Relaxed surfaces of Rh3SbTe (Cmcm)

Miller indices refer to the conventional cell with roughly a = 3.7 Å, b = 12.4 Å, c = 7.7 Å. A slab's termination, or an adsorbate's site, needn't be the most stable one. Unless it was free, the lattice is the bulk crystal's, which may come from another functional.

A (110) slab with Sb2Te2 beyond the crystal's formula (18 Rh, 8 Sb and 8 Te atoms, net moment 1.2 μB), relaxed in r2SCAN+rVV10:
34
Lattice="6.4686 0 0 0 7.6197 0 0 0 26.9116" pbc="T T F"
Te 2.649 5.715 7.335
Sb 5.229 3.907 8.167
Sb 5.229 7.522 8.167
Te 1.853 1.905 8.726
Rh 2.879 4.268 9.493
Rh 2.879 7.161 9.493
Rh 4.372 1.905 9.674
Rh 5.139 5.715 10.136
Rh 0.176 0.499 10.371
Rh 0.176 3.311 10.371
Te 1.161 5.715 10.765
Sb 4.304 0.13 11.714
Sb 4.304 3.679 11.714
Te 0.823 1.905 12.576
Rh 1.88 4.276 12.829
Rh 1.88 7.154 12.829
Rh 4.212 5.715 13.421
Rh 3.306 1.905 13.491
Rh 5.638 0.466 14.082
Rh 5.638 3.344 14.082
Te 0.226 5.715 14.335
Sb 3.213 3.94 15.197
Sb 3.213 7.489 15.197
Te 6.357 1.905 16.147
Rh 0.873 4.309 16.54
Rh 0.873 7.121 16.54
Rh 2.378 1.905 16.775
Rh 3.146 5.715 17.238
Rh 4.639 0.459 17.419
Rh 4.639 3.351 17.419
Te 5.664 5.715 18.185
Sb 2.289 0.097 18.744
Sb 2.289 3.712 18.744
Te 4.869 1.905 19.576

A (110) slab with Rh4Te6 beyond the crystal's formula (40 Rh, 12 Sb and 18 Te atoms), relaxed in r2SCAN+rVV10:
70
Lattice="7.6197 0 0 0 12.9373 0 0 0 30.496" pbc="T T F"
Te 5.715 2.486 7.91
Te 1.905 0.149 8.588
Te 1.905 4.787 8.879
Rh 4.243 3.722 9.577
Rh 7.187 3.722 9.577
Rh 1.905 2.268 9.943
Rh 5.715 1.31 10.141
Te 5.715 11.593 10.465
Rh 0.488 6.271 10.603
Rh 3.322 6.271 10.603
Rh 0.44 12.8 10.643
Rh 3.37 12.8 10.643
Te 5.715 5.485 10.736
Sb 3.837 2.219 11.685
Sb 7.593 2.219 11.685
Sb 0.046 8.563 11.733
Sb 3.764 8.563 11.733
Te 1.905 5.632 12.619
Te 1.905 12.014 12.583
Rh 4.309 10.964 12.757
Rh 7.12 10.964 12.757
Rh 4.313 4.576 12.892
Rh 7.116 4.576 12.892
Rh 1.905 3.118 13.338
Rh 1.905 9.563 13.389
Rh 5.715 2.324 13.609
Rh 5.715 8.77 13.595
Rh 0.474 0.819 13.96
Rh 3.335 0.819 13.96
Rh 0.47 7.298 14.07
Rh 3.34 7.298 14.07
Te 5.715 12.677 14.246
Te 5.715 6.235 14.381
Sb 0 3.252 15.248
Sb 3.81 3.252 15.248
Sb 0 9.72 15.248
Sb 3.81 9.72 15.248
Te 1.905 0.269 16.115
Te 1.905 6.763 16.25
Rh 4.28 12.143 16.426
Rh 7.15 12.143 16.426
Rh 4.284 5.684 16.536
Rh 7.145 5.684 16.536
Rh 1.905 4.18 16.887
Rh 1.905 10.671 16.901
Rh 5.715 9.878 17.107
Rh 5.715 3.386 17.158
Rh 0.504 1.928 17.605
Rh 3.306 1.928 17.605
Rh 0.499 8.477 17.739
Rh 3.311 8.477 17.739
Te 5.715 0.872 17.877
Te 5.715 7.427 17.913
Sb 0.027 4.284 18.811
Sb 3.783 4.284 18.811
Sb 3.855 10.878 18.763
Sb 7.574 10.878 18.763
Te 1.905 1.019 19.76
Rh 4.298 0.232 19.893
Rh 7.132 0.232 19.893
Rh 4.25 6.641 19.853
Rh 7.18 6.641 19.853
Te 1.905 7.848 20.031
Rh 1.905 5.194 20.355
Rh 5.715 4.236 20.554
Rh 0.433 2.782 20.919
Rh 3.377 2.782 20.919
Te 5.715 1.717 21.617
Te 5.715 6.354 21.908
Te 1.905 4.018 22.586

A (110) slab with Sb2Te4 beyond the crystal's formula (36 Rh, 14 Sb and 16 Te atoms, net moment 0.8 μB), relaxed in r2SCAN+rVV10:
66
Lattice="7.6197 0 0 0 12.9373 0 0 0 26.9116" pbc="T T F"
Te 5.62 10.278 7.325
Te 6.112 2.643 7.689
Sb 7.561 7.703 8.149
Sb 3.9 7.793 8.131
Sb 3.499 1.144 8.233
Te 1.914 4.606 8.744
Te 1.898 11.127 8.8
Rh 4.297 3.623 9.358
Rh 7.149 10.048 9.426
Rh 4.255 10.085 9.559
Rh 7.255 3.665 9.681
Rh 1.9 8.585 9.673
Rh 5.723 1.291 9.926
Rh 1.945 2.202 10.012
Rh 5.707 7.806 10.097
Rh 3.308 6.297 10.316
Rh 0.494 6.332 10.382
Rh 0.558 12.744 10.427
Rh 3.35 12.78 10.509
Te 5.677 5.334 10.745
Te 5.774 11.8 10.742
Sb 7.542 2.055 11.74
Sb 3.937 2.211 11.656
Sb 3.694 8.608 11.724
Sb 0.095 8.675 11.69
Te 1.926 5.646 12.531
Te 1.868 12.125 12.588
Rh 7.161 4.556 12.769
Rh 4.298 11.056 12.808
Rh 4.286 4.586 12.883
Rh 7.135 11.053 12.908
Rh 1.912 3.091 13.251
Rh 5.713 8.734 13.461
Rh 1.907 9.623 13.451
Rh 5.707 2.328 13.661
Rh 3.334 0.834 14.029
Rh 0.485 7.304 14.003
Rh 0.458 0.863 14.143
Rh 3.322 7.301 14.104
Te 5.752 6.232 14.323
Te 5.694 12.711 14.381
Sb 0.078 3.364 15.171
Sb 3.926 9.749 15.188
Sb 7.525 9.682 15.222
Sb 3.683 3.209 15.256
Te 1.942 0.085 16.166
Te 1.846 6.557 16.17
Rh 4.269 5.577 16.403
Rh 7.062 5.613 16.484
Rh 7.126 12.025 16.529
Rh 4.312 12.06 16.595
Rh 1.913 10.551 16.815
Rh 5.675 3.218 16.899
Rh 1.896 4.129 16.985
Rh 0.365 1.754 17.231
Rh 5.72 9.772 17.239
Rh 3.364 8.272 17.353
Rh 0.47 8.309 17.486
Rh 3.322 1.797 17.553
Te 5.722 7.23 18.111
Te 5.706 0.814 18.168
Sb 4.121 4.276 18.679
Sb 3.72 10.564 18.78
Sb 0.059 10.654 18.762
Te 1.508 2.777 19.222
Te 2 8.079 19.587

A (110) slab with Sb4Te2 beyond the crystal's formula (36 Rh, 16 Sb and 14 Te atoms, net moment 0.8 μB), relaxed in r2SCAN+rVV10:
66
Lattice="6.4686 0 0 0 15.2395 0 0 0 26.9116" pbc="T T F"
Te 2.699 5.688 7.287
Sb 5.274 3.892 8.128
Sb 5.273 7.552 8.136
Sb 5.135 11.5 8.209
Sb 5.144 15.167 8.208
Te 1.874 1.917 8.722
Te 1.867 9.51 8.723
Rh 2.919 7.135 9.442
Rh 2.919 4.286 9.469
Rh 2.906 11.789 9.585
Rh 2.913 14.894 9.593
Rh 4.402 1.964 9.71
Rh 4.389 9.469 9.719
Rh 5.183 5.711 10.064
Rh 5.156 13.34 10.116
Rh 0.172 0.522 10.366
Rh 0.204 3.323 10.364
Rh 0.203 8.097 10.362
Rh 0.174 10.922 10.359
Te 1.199 13.341 10.675
Te 1.198 5.714 10.752
Sb 4.336 0.109 11.708
Sb 4.341 3.739 11.731
Sb 4.313 7.667 11.716
Sb 4.325 11.341 11.698
Te 0.826 1.904 12.578
Te 0.813 9.529 12.556
Rh 1.899 4.277 12.82
Rh 1.882 7.147 12.842
Rh 1.876 11.914 12.824
Rh 1.884 14.76 12.815
Rh 3.337 1.899 13.437
Rh 3.32 9.528 13.392
Rh 4.198 5.712 13.52
Rh 4.18 13.34 13.474
Rh 5.634 0.479 14.097
Rh 5.642 3.325 14.088
Rh 5.635 8.092 14.069
Rh 5.619 10.963 14.091
Te 0.222 13.335 14.334
Te 0.236 5.71 14.356
Sb 3.193 3.898 15.213
Sb 3.204 7.572 15.196
Sb 3.176 11.5 15.18
Sb 3.182 15.13 15.204
Te 6.319 1.898 16.237
Te 6.32 9.526 16.16
Rh 0.845 7.142 16.55
Rh 0.845 11.917 16.547
Rh 0.877 14.718 16.546
Rh 0.875 4.318 16.553
Rh 2.362 1.9 16.795
Rh 2.334 9.529 16.848
Rh 3.128 5.771 17.193
Rh 3.116 13.275 17.201
Rh 4.605 0.346 17.318
Rh 4.612 3.45 17.327
Rh 4.599 10.954 17.443
Rh 4.598 8.105 17.469
Te 5.65 5.729 18.188
Te 5.644 13.322 18.19
Sb 2.374 0.072 18.703
Sb 2.383 3.739 18.703
Sb 2.244 7.687 18.776
Sb 2.243 11.347 18.783
Te 4.818 9.551 19.625

A (110) slab with Te4 beyond the crystal's formula (36 Rh, 12 Sb and 16 Te atoms), relaxed in r2SCAN+rVV10:
64
Lattice="7.6197 0 0 0 12.9373 0 0 0 26.9116" pbc="T T F"
Te 5.715 10.222 7.298
Te 5.715 2.183 7.961
Sb 3.841 7.763 8.12
Sb 7.589 7.763 8.12
Te 1.905 4.489 8.721
Te 1.905 11.243 8.86
Rh 4.252 3.607 9.512
Rh 7.178 3.607 9.512
Rh 4.273 10.076 9.468
Rh 7.157 10.076 9.468
Rh 1.905 8.63 9.7
Rh 1.905 2.058 9.828
Rh 5.715 7.783 10.033
Rh 0.508 6.317 10.318
Rh 3.302 6.317 10.318
Rh 5.715 1.371 10.354
Rh 0.512 12.74 10.54
Rh 3.298 12.74 10.54
Te 5.715 5.306 10.709
Te 5.715 11.805 10.765
Sb 0.174 2.21 11.691
Sb 3.636 2.21 11.691
Sb 0.065 8.621 11.68
Sb 3.744 8.621 11.68
Te 1.905 5.658 12.539
Te 1.905 12.105 12.605
Rh 4.286 4.585 12.811
Rh 7.144 4.585 12.811
Rh 4.304 11.014 12.878
Rh 7.125 11.014 12.878
Rh 5.715 2.245 13.388
Rh 1.905 9.61 13.402
Rh 1.905 3.175 13.524
Rh 5.715 8.747 13.51
Rh 0.495 7.343 14.033
Rh 3.315 7.343 14.033
Rh 0.476 0.834 14.1
Rh 3.334 0.834 14.1
Te 5.715 6.252 14.306
Te 5.715 12.699 14.373
Sb 3.983 3.21 15.221
Sb 7.446 3.21 15.221
Sb 3.875 9.736 15.232
Sb 7.554 9.736 15.232
Te 1.905 6.552 16.147
Te 1.905 0.114 16.203
Rh 4.321 5.617 16.372
Rh 7.108 5.617 16.372
Rh 1.905 4.049 16.558
Rh 4.318 12.04 16.594
Rh 7.112 12.04 16.594
Rh 1.905 10.574 16.878
Rh 5.715 3.362 17.083
Rh 5.715 9.727 17.211
Rh 0.442 1.813 17.4
Rh 3.368 1.813 17.4
Rh 0.463 8.281 17.444
Rh 3.347 8.281 17.444
Te 5.715 7.114 18.051
Te 5.715 0.931 18.19
Sb 0.031 10.594 18.792
Sb 3.779 10.594 18.792
Te 1.905 3.236 18.95
Te 1.905 8.135 19.613

A (110) slab with Rh2Sb4Te4 beyond the crystal's formula (38 Rh, 16 Sb and 16 Te atoms, net moment 2 μB), relaxed in r2SCAN+rVV10:
70
Lattice="7.6197 0 0 0 12.9373 0 0 0 28.4337" pbc="T T F"
Rh 5.715 7.096 7.889
Te 5.715 9.819 7.965
Te 5.715 4.505 8.084
Sb 3.913 1.271 8.904
Sb 7.517 1.271 8.904
Sb 0.268 7.599 9.024
Sb 3.542 7.599 9.024
Te 1.905 4.621 9.502
Te 1.905 11.056 9.536
Rh 4.253 3.608 10.145
Rh 7.177 3.608 10.145
Rh 4.268 9.96 10.162
Rh 7.161 9.96 10.162
Rh 1.905 2.078 10.421
Rh 5.715 7.669 10.734
Rh 5.715 1.321 10.859
Rh 1.905 8.644 10.855
Rh 0.482 12.746 11.071
Rh 3.327 12.746 11.071
Rh 0.479 6.226 11.248
Rh 3.331 6.226 11.248
Te 5.715 11.739 11.436
Te 5.715 5.21 11.593
Sb 0.097 2.229 12.424
Sb 3.713 2.229 12.424
Sb 3.961 8.573 12.509
Sb 7.469 8.573 12.509
Te 1.905 12.089 13.229
Te 1.905 5.642 13.406
Rh 4.273 11.053 13.555
Rh 7.157 11.053 13.555
Rh 4.284 4.607 13.718
Rh 7.145 4.607 13.718
Rh 1.905 9.546 13.937
Rh 5.715 2.271 14.219
Rh 1.905 3.149 14.214
Rh 5.715 8.811 14.496
Rh 0.474 0.813 14.715
Rh 3.336 0.813 14.715
Rh 0.463 7.304 14.879
Rh 3.347 7.304 14.879
Te 5.715 12.715 15.027
Te 5.715 6.268 15.204
Sb 0.151 9.784 15.925
Sb 3.659 9.784 15.925
Sb 3.907 3.19 16.01
Sb 7.523 3.19 16.01
Te 1.905 0.21 16.841
Te 1.905 6.618 16.998
Rh 4.289 12.131 17.185
Rh 7.141 12.131 17.185
Rh 4.292 5.611 17.363
Rh 7.137 5.611 17.363
Rh 1.905 4.099 17.575
Rh 5.715 9.713 17.579
Rh 1.905 10.688 17.699
Rh 5.715 3.342 18.013
Rh 0.443 1.811 18.289
Rh 3.367 1.811 18.289
Rh 0.459 8.397 18.272
Rh 3.351 8.397 18.272
Te 5.715 0.799 18.931
Te 5.715 7.301 18.898
Sb 4.078 10.758 19.409
Sb 7.352 10.758 19.409
Sb 0.103 4.148 19.53
Sb 3.707 4.148 19.53
Te 1.905 0.914 20.349
Te 1.905 8.538 20.468
Rh 1.905 11.261 20.545

A (110) slab with Sb2Te2 beyond the crystal's formula (36 Rh, 14 Sb and 14 Te atoms), relaxed in r2SCAN+rVV10:
64
Lattice="7.6197 0 0 0 12.9373 0 0 0 26.9116" pbc="T T F"
Te 5.318 2.661 7.688
Sb 3.887 7.796 8.188
Sb 7.511 7.846 8.183
Sb 0.357 1.177 8.26
Te 1.892 4.607 8.732
Te 1.887 11.127 8.822
Rh 7.127 3.62 9.366
Rh 4.161 10.044 9.556
Rh 7.257 10.054 9.614
Rh 4.172 3.653 9.69
Rh 1.9 8.544 9.732
Rh 5.713 1.273 9.885
Rh 1.867 2.235 10.069
Rh 5.71 7.819 10.119
Rh 0.49 6.294 10.301
Rh 3.303 6.314 10.348
Rh 3.255 12.765 10.442
Rh 0.458 12.795 10.54
Te 5.741 5.344 10.735
Te 5.67 11.758 10.657
Sb 3.923 2.038 11.747
Sb 7.457 2.201 11.668
Sb 0.075 8.607 11.729
Sb 3.738 8.64 11.71
Te 1.889 5.654 12.533
Te 1.949 12.133 12.588
Rh 4.263 4.556 12.759
Rh 7.127 11.056 12.818
Rh 7.141 4.59 12.86
Rh 4.31 11.049 12.866
Rh 1.896 3.083 13.219
Rh 1.904 9.608 13.389
Rh 5.715 8.749 13.523
Rh 5.724 2.337 13.693
Rh 3.31 7.308 14.046
Rh 0.478 0.83 14.051
Rh 0.492 7.301 14.094
Rh 3.357 0.864 14.152
Te 5.671 6.224 14.323
Te 5.731 12.703 14.379
Sb 0.162 3.219 15.244
Sb 3.697 3.381 15.165
Sb 3.881 9.717 15.202
Sb 7.545 9.75 15.183
Te 1.879 0.075 16.177
Te 1.95 6.599 16.254
Rh 7.162 5.562 16.371
Rh 4.365 5.592 16.47
Rh 4.316 12.043 16.563
Rh 7.13 12.063 16.61
Rh 5.753 3.185 16.842
Rh 1.909 10.538 16.793
Rh 1.906 4.147 17.026
Rh 3.448 1.767 17.222
Rh 5.72 9.813 17.18
Rh 0.363 8.303 17.298
Rh 3.458 8.313 17.356
Rh 0.492 1.8 17.546
Te 5.733 7.23 18.09
Te 5.728 0.813 18.18
Sb 7.263 4.242 18.651
Sb 0.109 10.511 18.728
Sb 3.733 10.561 18.724
Te 2.302 2.758 19.224

A (110) slab with Sb2 beyond the crystal's formula (18 Rh, 8 Sb and 6 Te atoms), relaxed in r2SCAN+rVV10:
32
Lattice="6.4686 0 0 0 7.6197 0 0 0 25.0934" pbc="T T F"
Sb 6.242 3.817 7.277
Sb 6.242 7.612 7.277
Te 2.955 1.905 7.843
Rh 4.014 4.192 8.671
Rh 4.014 7.237 8.671
Rh 5.465 1.905 8.911
Rh 6.266 5.715 9.104
Rh 1.272 0.49 9.456
Rh 1.272 3.32 9.456
Te 2.29 5.715 9.759
Sb 5.434 3.817 10.818
Sb 5.434 7.613 10.818
Te 1.894 1.905 11.647
Rh 2.963 4.287 11.9
Rh 2.963 7.142 11.9
Rh 4.443 1.905 12.4
Rh 5.242 5.715 12.694
Rh 0.254 0.478 13.194
Rh 0.254 3.332 13.194
Te 1.323 5.715 13.446
Sb 4.252 0.007 14.275
Sb 4.252 3.803 14.275
Te 0.927 1.905 15.334
Rh 1.945 4.3 15.638
Rh 1.945 7.129 15.638
Rh 3.419 1.905 15.99
Rh 4.22 5.715 16.182
Rh 5.671 0.382 16.422
Rh 5.671 3.427 16.422
Te 0.261 5.715 17.25
Sb 3.444 0.007 17.817
Sb 3.444 3.802 17.817

A (110) slab with Te2 beyond the crystal's formula (18 Rh, 6 Sb and 8 Te atoms), relaxed in r2SCAN+rVV10:
32
Lattice="6.4686 0 0 0 7.6197 0 0 0 26.9116" pbc="T T F"
Te 3.785 6.075 7.666
Sb 5.251 3.467 8.217
Te 1.812 1.931 8.818
Rh 2.829 4.294 9.411
Rh 2.804 7.271 9.652
Rh 5.152 5.715 9.908
Rh 4.25 1.947 10.042
Rh 0.153 0.561 10.429
Rh 0.165 3.357 10.448
Te 1.1 5.746 10.708
Sb 4.283 3.944 11.685
Sb 4.39 7.516 11.732
Te 0.8 1.883 12.552
Rh 1.871 4.296 12.829
Rh 1.916 7.139 12.82
Rh 3.372 1.913 13.226
Rh 4.145 5.706 13.686
Rh 5.602 0.481 14.092
Rh 5.647 3.324 14.083
Te 0.249 5.737 14.359
Sb 3.127 0.104 15.18
Sb 3.235 3.676 15.226
Te 6.417 1.873 16.204
Rh 0.884 4.263 16.463
Rh 0.896 7.059 16.482
Rh 3.267 5.673 16.869
Rh 2.366 1.905 17.003
Rh 4.713 0.349 17.26
Rh 4.688 3.325 17.501
Te 5.705 5.689 18.094
Sb 2.266 4.153 18.695
Te 3.733 1.544 19.246

A (110) slab with Rh6Te6 beyond the crystal's formula (36 Rh, 10 Sb and 16 Te atoms), relaxed in r2SCAN+rVV10:
62
Lattice="7.6197 0 0 0 12.9373 0 0 0 26.9116" pbc="T T F"
Te 6.09 9.15 7.692
Te 5.677 2.198 7.967
Sb 3.449 7.682 8.234
Te 1.91 4.544 8.8
Te 1.922 11.241 8.887
Rh 4.279 10.117 9.394
Rh 4.247 3.634 9.535
Rh 7.185 3.609 9.486
Rh 7.267 10.154 9.671
Rh 1.908 2.076 9.819
Rh 5.714 7.761 9.897
Rh 1.942 8.716 10.047
Rh 5.714 1.398 10.366
Rh 0.569 6.288 10.393
Rh 3.345 6.322 10.479
Rh 0.523 12.785 10.542
Rh 3.31 12.762 10.519
Te 5.764 5.325 10.694
Te 5.702 11.839 10.744
Sb 0.18 2.239 11.683
Sb 3.628 2.228 11.699
Sb 7.519 8.517 11.713
Sb 3.95 8.655 11.661
Te 1.867 5.678 12.57
Te 1.912 12.104 12.577
Rh 4.295 4.603 12.812
Rh 7.136 10.988 12.808
Rh 7.133 4.577 12.861
Rh 4.303 11.021 12.882
Rh 1.908 9.571 13.232
Rh 5.71 2.236 13.387
Rh 1.91 3.184 13.525
Rh 5.711 8.786 13.68
Rh 3.317 7.337 14.03
Rh 0.487 0.842 14.05
Rh 3.324 0.817 14.1
Rh 0.484 7.369 14.104
Te 5.708 6.253 14.335
Te 5.753 12.679 14.341
Sb 3.992 3.192 15.212
Sb 7.44 3.181 15.229
Sb 0.1 9.84 15.199
Sb 3.67 9.702 15.251
Te 1.855 0.095 16.218
Te 1.917 6.518 16.167
Rh 4.31 5.595 16.392
Rh 7.096 5.572 16.369
Rh 4.275 12.035 16.432
Rh 1.906 4.022 16.545
Rh 7.051 12.069 16.519
Rh 5.678 9.641 16.865
Rh 1.905 10.596 17.015
Rh 5.712 3.344 17.092
Rh 0.352 8.203 17.241
Rh 0.435 1.811 17.426
Rh 3.373 1.786 17.377
Rh 3.34 8.24 17.517
Te 5.698 7.116 18.024
Te 5.709 0.876 18.111
Sb 4.17 10.675 18.677
Te 1.943 3.222 18.944
Te 1.53 9.207 19.219

A (110) slab with Te2 beyond the crystal's formula (36 Rh, 12 Sb and 14 Te atoms), relaxed in r2SCAN+rVV10:
62
Lattice="7.6197 0 0 0 12.9373 0 0 0 26.9116" pbc="T T F"
Te 5.715 2.208 7.945
Sb 3.822 7.856 8.175
Sb 7.608 7.856 8.175
Te 1.905 4.5 8.717
Te 1.905 11.247 8.893
Rh 4.255 3.609 9.515
Rh 7.175 3.609 9.515
Rh 4.181 10.074 9.574
Rh 7.249 10.074 9.574
Rh 1.905 2.08 9.835
Rh 1.905 8.614 9.808
Rh 5.715 7.798 10.017
Rh 5.715 1.364 10.323
Rh 0.505 6.31 10.296
Rh 3.305 6.31 10.296
Rh 0.511 12.766 10.556
Rh 3.299 12.766 10.556
Te 5.715 5.322 10.692
Te 5.715 11.782 10.704
Sb 0.166 2.211 11.691
Sb 3.644 2.211 11.691
Sb 3.812 8.612 11.698
Sb 7.617 8.612 11.698
Te 1.905 5.662 12.535
Te 1.905 12.112 12.604
Rh 4.285 4.586 12.788
Rh 7.145 4.586 12.788
Rh 4.306 11.03 12.873
Rh 7.123 11.03 12.873
Rh 1.905 9.584 13.31
Rh 5.715 2.246 13.382
Rh 1.905 3.174 13.53
Rh 5.715 8.773 13.602
Rh 0.496 7.327 14.038
Rh 3.313 7.327 14.038
Rh 0.475 0.834 14.123
Rh 3.335 0.834 14.123
Te 5.715 6.245 14.307
Te 5.715 12.696 14.376
Sb 3.976 3.208 15.221
Sb 7.454 3.208 15.221
Sb 0.003 9.745 15.213
Sb 3.807 9.745 15.213
Te 1.905 0.097 16.219
Te 1.905 6.575 16.207
Rh 4.321 5.591 16.355
Rh 7.109 5.591 16.355
Rh 1.905 4.055 16.588
Rh 4.315 12.047 16.615
Rh 7.114 12.047 16.615
Rh 1.905 10.559 16.895
Rh 5.715 3.34 17.077
Rh 5.715 9.743 17.103
Rh 0.371 8.283 17.337
Rh 3.439 8.283 17.337
Rh 0.445 1.811 17.397
Rh 3.365 1.811 17.397
Te 5.715 7.11 18.018
Te 5.715 0.92 18.195
Sb 0.012 10.501 18.736
Sb 3.798 10.501 18.736
Te 1.905 3.212 18.967

A (110) slab with RhSb5Te3 beyond the crystal's formula (34 Rh, 16 Sb and 14 Te atoms, net moment 0.7 μB), relaxed in r2SCAN+rVV10:
64
Lattice="6.4686 0 0 0 15.2395 0 0 0 26.9116" pbc="T T F"
Te 2.696 5.659 7.282
Sb 5.272 7.546 8.131
Sb 5.26 3.81 8.163
Sb 5.133 11.499 8.24
Sb 5.112 0.005 8.344
Te 1.875 9.487 8.742
Te 1.875 1.876 8.863
Rh 2.93 7.122 9.431
Rh 2.927 4.273 9.477
Rh 2.905 11.755 9.614
Rh 4.406 9.451 9.742
Rh 4.305 1.947 9.838
Rh 5.185 5.696 10.038
Rh 5.196 13.369 10.099
Rh 0.158 0.509 10.434
Rh 0.208 3.335 10.393
Rh 0.218 8.073 10.362
Rh 0.212 10.934 10.382
Te 1.295 13.417 10.607
Te 1.204 5.708 10.755
Sb 4.269 0.035 11.706
Sb 4.322 7.625 11.711
Sb 4.362 11.374 11.69
Sb 4.366 3.792 11.776
Te 0.819 9.525 12.535
Te 0.82 1.926 12.604
Rh 1.9 4.292 12.845
Rh 1.885 11.906 12.783
Rh 1.879 14.781 12.844
Rh 1.874 7.144 12.856
Rh 3.337 9.513 13.327
Rh 3.347 1.914 13.388
Rh 4.171 13.325 13.523
Rh 4.181 5.726 13.584
Rh 5.639 0.458 14.067
Rh 5.632 3.334 14.129
Rh 5.643 8.095 14.056
Rh 5.618 10.948 14.067
Te 0.229 13.313 14.307
Te 0.229 5.714 14.377
Sb 3.152 11.447 15.135
Sb 3.155 3.865 15.221
Sb 3.196 7.614 15.2
Sb 3.249 15.204 15.205
Te 6.314 9.531 16.156
Te 6.222 1.823 16.305
Rh 0.837 4.305 16.529
Rh 0.831 7.167 16.549
Rh 0.841 11.905 16.519
Rh 0.891 14.73 16.478
Rh 2.322 1.87 16.812
Rh 2.332 9.544 16.874
Rh 3.212 13.293 17.074
Rh 3.112 5.788 17.17
Rh 4.613 3.484 17.298
Rh 4.59 10.966 17.435
Rh 4.588 8.117 17.48
Te 5.642 13.363 18.049
Te 5.643 5.752 18.17
Sb 2.406 15.235 18.568
Sb 2.385 3.74 18.671
Sb 2.258 11.43 18.749
Sb 2.245 7.693 18.781
Te 4.822 9.58 19.63
